Relaxed surfaces of CsBH4 (F-43m)

Miller indices refer to the conventional cell with roughly a = 7.2 Å. A slab's termination, or an adsorbate's site, needn't be the most stable one. Unless it was free, the lattice is the bulk crystal's, which may come from another functional.

A (100) slab (4 B, 4 Cs and 16 H atoms), relaxed in r2SCAN+rVV10:
24
Lattice="5.1247 0 0 0 5.1247 0 0 0 28.6681" pbc="T T F"
H 0 0.999 8.2
H 0 4.125 8.2
B 0 0 8.909
Cs 2.562 2.562 8.916
H 1.001 0 9.624
H 4.124 0 9.624
H 2.562 1.56 11.806
H 2.562 3.565 11.806
Cs 0 0 12.521
B 2.562 2.562 12.514
H 1.561 2.562 13.222
H 3.564 2.562 13.222
H 0 1.002 15.446
H 0 4.123 15.446
Cs 2.562 2.562 16.147
B 0 0 16.154
H 1.002 0 16.862
H 4.122 0 16.862
H 2.562 1.561 19.044
H 2.562 3.563 19.044
Cs 0 0 19.752
B 2.562 2.562 19.759
H 1.563 2.562 20.468
H 3.562 2.562 20.468

A (210) slab (7 B, 7 Cs and 28 H atoms), relaxed in r2SCAN+rVV10:
42
Lattice="7.2474 0 0 -3.6237 8.1029 0 0 0 28.0044" pbc="T T F"
H 2.901 4.497 8.285
H 4.244 5.896 8.794
B 3.615 4.915 9.187
Cs -0.002 4.973 9.188
H 4.393 4.03 9.53
H -0.697 7.795 9.832
H 2.922 5.236 10.156
H 4.363 0.91 10.49
B 0.009 8.08 10.794
Cs 3.629 8.06 10.809
H 0.691 7.108 11.115
H -0.675 2.921 11.363
H 2.922 0.295 11.744
H 0.717 4.196 12.042
B 0.002 3.243 12.337
Cs 3.617 3.215 12.334
H 0.703 2.296 12.678
H 2.913 6.167 13.052
H -0.738 3.557 13.262
H -2.917 7.435 13.692
Cs -0.001 6.482 14.002
B 3.622 6.482 14.002
H 4.331 5.53 14.312
H 2.886 1.305 14.742
H 2.913 6.798 14.952
H 4.327 2.566 15.327
Cs -0.006 1.647 15.67
B 3.626 1.619 15.668
H 4.34 0.666 15.962
H -0.702 4.566 16.261
H 2.948 1.94 16.641
H 0.691 5.856 16.889
B 0.009 4.884 17.211
Cs 3.629 4.904 17.196
H 0.74 3.952 17.515
H 2.922 7.728 17.849
H -0.697 5.169 18.172
H 0.769 0.831 18.474
Cs -0.002 7.992 18.816
B 3.615 8.05 18.818
H -3.003 7.069 19.211
H 6.525 0.365 19.719

A (111) slab (8 B, 8 Cs and 32 H atoms), relaxed in r2SCAN+rVV10 with the first 22 atoms held:
48
Lattice="5.1247 0 0 0 8.8763 0 0 0 33.1173" pbc="T T F"
H 0 0 13.239
H 2.562 4.438 13.239
B 0 0 14.466
B 2.562 4.438 14.466
H 0 1.157 14.875
H 1.56 3.86 14.875
H 3.564 3.86 14.875
H 2.562 5.595 14.875
H 1.002 8.298 14.875
H 4.123 8.298 14.875
Cs 2.562 1.479 16.559
Cs 0 5.918 16.559
H 0 2.959 17.424
H 2.562 7.397 17.424
B 0 2.959 18.651
B 2.562 7.397 18.651
H 1.002 2.38 19.06
H 4.123 2.38 19.06
H 0 4.116 19.06
H 1.56 6.818 19.06
H 3.564 6.818 19.06
H 2.562 8.554 19.06
Cs 0 8.848 8.551
H 2.562 1.195 9.047
H 0 6.048 9.059
B 2.562 1.401 10.265
B 0 5.98 10.286
H 2.562 2.602 10.459
H 1.008 5.394 10.652
H 4.116 5.394 10.652
H 1.569 0.882 10.762
H 3.556 0.882 10.762
H 0 7.117 10.771
Cs 0 3.041 12.315
Cs 2.562 7.339 12.416
Cs 0 0.054 20.699
Cs 2.562 4.367 20.802
H 2.562 1.42 21.591
H 0 5.981 21.655
B 2.562 1.417 22.822
B 0 5.962 22.879
H 1.552 0.834 23.214
H 3.573 0.834 23.214
H 2.562 2.555 23.255
H 0.993 5.379 23.29
H 4.132 5.379 23.29
H 0 7.127 23.284
Cs 2.562 7.435 24.554

A (100) slab (6 B, 6 Cs and 24 H atoms), relaxed in r2SCAN+rVV10 with the first 12 atoms held:
36
Lattice="5.1247 0 0 0 5.1247 0 0 0 35.9155" pbc="T T F"
H 0 1.002 15.437
H 0 4.123 15.437
B 0 0 16.146
Cs 2.562 2.562 16.146
H 1.002 0 16.854
H 4.123 0 16.854
H 2.562 1.56 19.061
H 2.562 3.564 19.061
Cs 0 0 19.77
B 2.562 2.562 19.77
H 1.56 2.562 20.478
H 3.564 2.562 20.478
H 0 0.999 8.2
H 0 4.125 8.2
B 0 0 8.909
Cs 2.562 2.562 8.916
H 1.001 0 9.624
H 4.124 0 9.624
H 2.562 1.56 11.806
H 2.562 3.565 11.806
Cs 0 0 12.521
B 2.562 2.562 12.514
H 1.561 2.562 13.222
H 3.564 2.562 13.222
H 0 1.002 22.693
H 0 4.123 22.693
B 0 0 23.401
Cs 2.562 2.562 23.395
H 1.002 0 24.109
H 4.122 0 24.109
H 2.562 1.561 26.291
H 2.562 3.563 26.291
Cs 0 0 26.999
B 2.562 2.562 27.006
H 1.563 2.562 27.716
H 3.562 2.562 27.716
